Relaxed structures from a DFT study of Cu (Fm-3m); in tension along [221]

They can include metastable forms, forms that only their symmetry keeps from distorting, and reference structures, such as a clean host or a free molecule. Many lattices were held, and may come from another functional.

The crystal (Cu), relaxed in r2SCAN with its tensile strain held at 1% and its other strains free:
{"group": "C2/m", "cell": {"a": 4.36, "b": 2.528, "c": 2.552, "beta": 125.48}, "sites": [["Cu", "2a", 0, 0, 0]]}

The crystal (Cu), relaxed in r2SCAN with its tensile strain held at 2.5% and its other strains free:
{"group": "C2/m", "cell": {"a": 4.337, "b": 2.531, "c": 2.591, "beta": 125.93}, "sites": [["Cu", "2a", 0, 0, 0]]}

The crystal (Cu), relaxed in r2SCAN with its tensile strain held at 5% and its other strains free:
{"group": "C2/m", "cell": {"a": 4.302, "b": 2.541, "c": 2.664, "beta": 127.18}, "sites": [["Cu", "2a", 0, 0, 0]]}

The crystal (Cu), relaxed in r2SCAN with its tensile strain held at 7.5% and its other strains free:
{"group": "C2/m", "cell": {"a": 4.262, "b": 2.562, "c": 2.746, "beta": 129.13}, "sites": [["Cu", "2a", 0, 0, 0]]}

The crystal (Cu), relaxed in r2SCAN with its tensile strain held at 10% and its other strains free:
{"group": "C2/m", "cell": {"a": 4.196, "b": 2.619, "c": 2.837, "beta": 132.05}, "sites": [["Cu", "2a", 0, 0, 0]]}

The crystal (Cu), relaxed in r2SCAN with its tensile strain held at 6.25% and its other strains free:
{"group": "C2/m", "cell": {"a": 4.283, "b": 2.55, "c": 2.704, "beta": 128.08}, "sites": [["Cu", "2a", 0, 0, 0]]}

The crystal (Cu), relaxed in PBEsol with its tensile strain held at 1% and its other strains free:
{"group": "C2/m", "cell": {"a": 4.348, "b": 2.52, "c": 2.544, "beta": 125.47}, "sites": [["Cu", "2a", 0, 0, 0]]}

The crystal (Cu), relaxed in PBEsol with its tensile strain held at 2.5% and its other strains free:
{"group": "C2/m", "cell": {"a": 4.326, "b": 2.522, "c": 2.584, "beta": 125.9}, "sites": [["Cu", "2a", 0, 0, 0]]}

The crystal (Cu), relaxed in PBEsol with its tensile strain held at 5% and its other strains free:
{"group": "C2/m", "cell": {"a": 4.293, "b": 2.53, "c": 2.656, "beta": 127.13}, "sites": [["Cu", "2a", 0, 0, 0]]}

The crystal (Cu), relaxed in PBEsol with its tensile strain held at 7.5% and its other strains free:
{"group": "C2/m", "cell": {"a": 4.257, "b": 2.548, "c": 2.736, "beta": 128.98}, "sites": [["Cu", "2a", 0, 0, 0]]}

The crystal (Cu), relaxed in PBEsol with its tensile strain held at 10% and its other strains free:
{"group": "C2/m", "cell": {"a": 4.198, "b": 2.596, "c": 2.826, "beta": 131.77}, "sites": [["Cu", "2a", 0, 0, 0]]}

The crystal (Cu), relaxed in PBEsol with its tensile strain held at 6.25% and its other strains free:
{"group": "C2/m", "cell": {"a": 4.274, "b": 2.539, "c": 2.696, "beta": 128.0}, "sites": [["Cu", "2a", 0, 0, 0]]}

The crystal (Cu), relaxed in PBEsol with its tensile strain held at 6.73% and its other strains free:
{"group": "C2/m", "cell": {"a": 4.268, "b": 2.542, "c": 2.711, "beta": 128.37}, "sites": [["Cu", "2a", 0, 0, 0]]}

The crystal (Cu), relaxed in RPBE with its tensile strain held at 1% and its other strains free:
{"group": "C2/m", "cell": {"a": 4.483, "b": 2.598, "c": 2.623, "beta": 125.45}, "sites": [["Cu", "2a", 0, 0, 0]]}

The crystal (Cu), relaxed in RPBE with its tensile strain held at 2.5% and its other strains free:
{"group": "C2/m", "cell": {"a": 4.461, "b": 2.6, "c": 2.663, "beta": 125.89}, "sites": [["Cu", "2a", 0, 0, 0]]}

The crystal (Cu), relaxed in RPBE with its tensile strain held at 5% and its other strains free:
{"group": "C2/m", "cell": {"a": 4.429, "b": 2.607, "c": 2.737, "beta": 127.06}, "sites": [["Cu", "2a", 0, 0, 0]]}

The crystal (Cu), relaxed in RPBE with its tensile strain held at 7.5% and its other strains free:
{"group": "C2/m", "cell": {"a": 4.394, "b": 2.624, "c": 2.819, "beta": 128.86}, "sites": [["Cu", "2a", 0, 0, 0]]}

The crystal (Cu), relaxed in RPBE with its tensile strain held at 10% and its other strains free:
{"group": "C2/m", "cell": {"a": 4.34, "b": 2.666, "c": 2.911, "beta": 131.5}, "sites": [["Cu", "2a", 0, 0, 0]]}

The crystal (Cu), relaxed in RPBE with its tensile strain held at 6.25% and its other strains free:
{"group": "C2/m", "cell": {"a": 4.41, "b": 2.615, "c": 2.778, "beta": 127.9}, "sites": [["Cu", "2a", 0, 0, 0]]}

The crystal (Cu), relaxed in RPBE with its tensile strain held at 6.88% and its other strains free:
{"group": "C2/m", "cell": {"a": 4.402, "b": 2.62, "c": 2.799, "beta": 128.38}, "sites": [["Cu", "2a", 0, 0, 0]]}
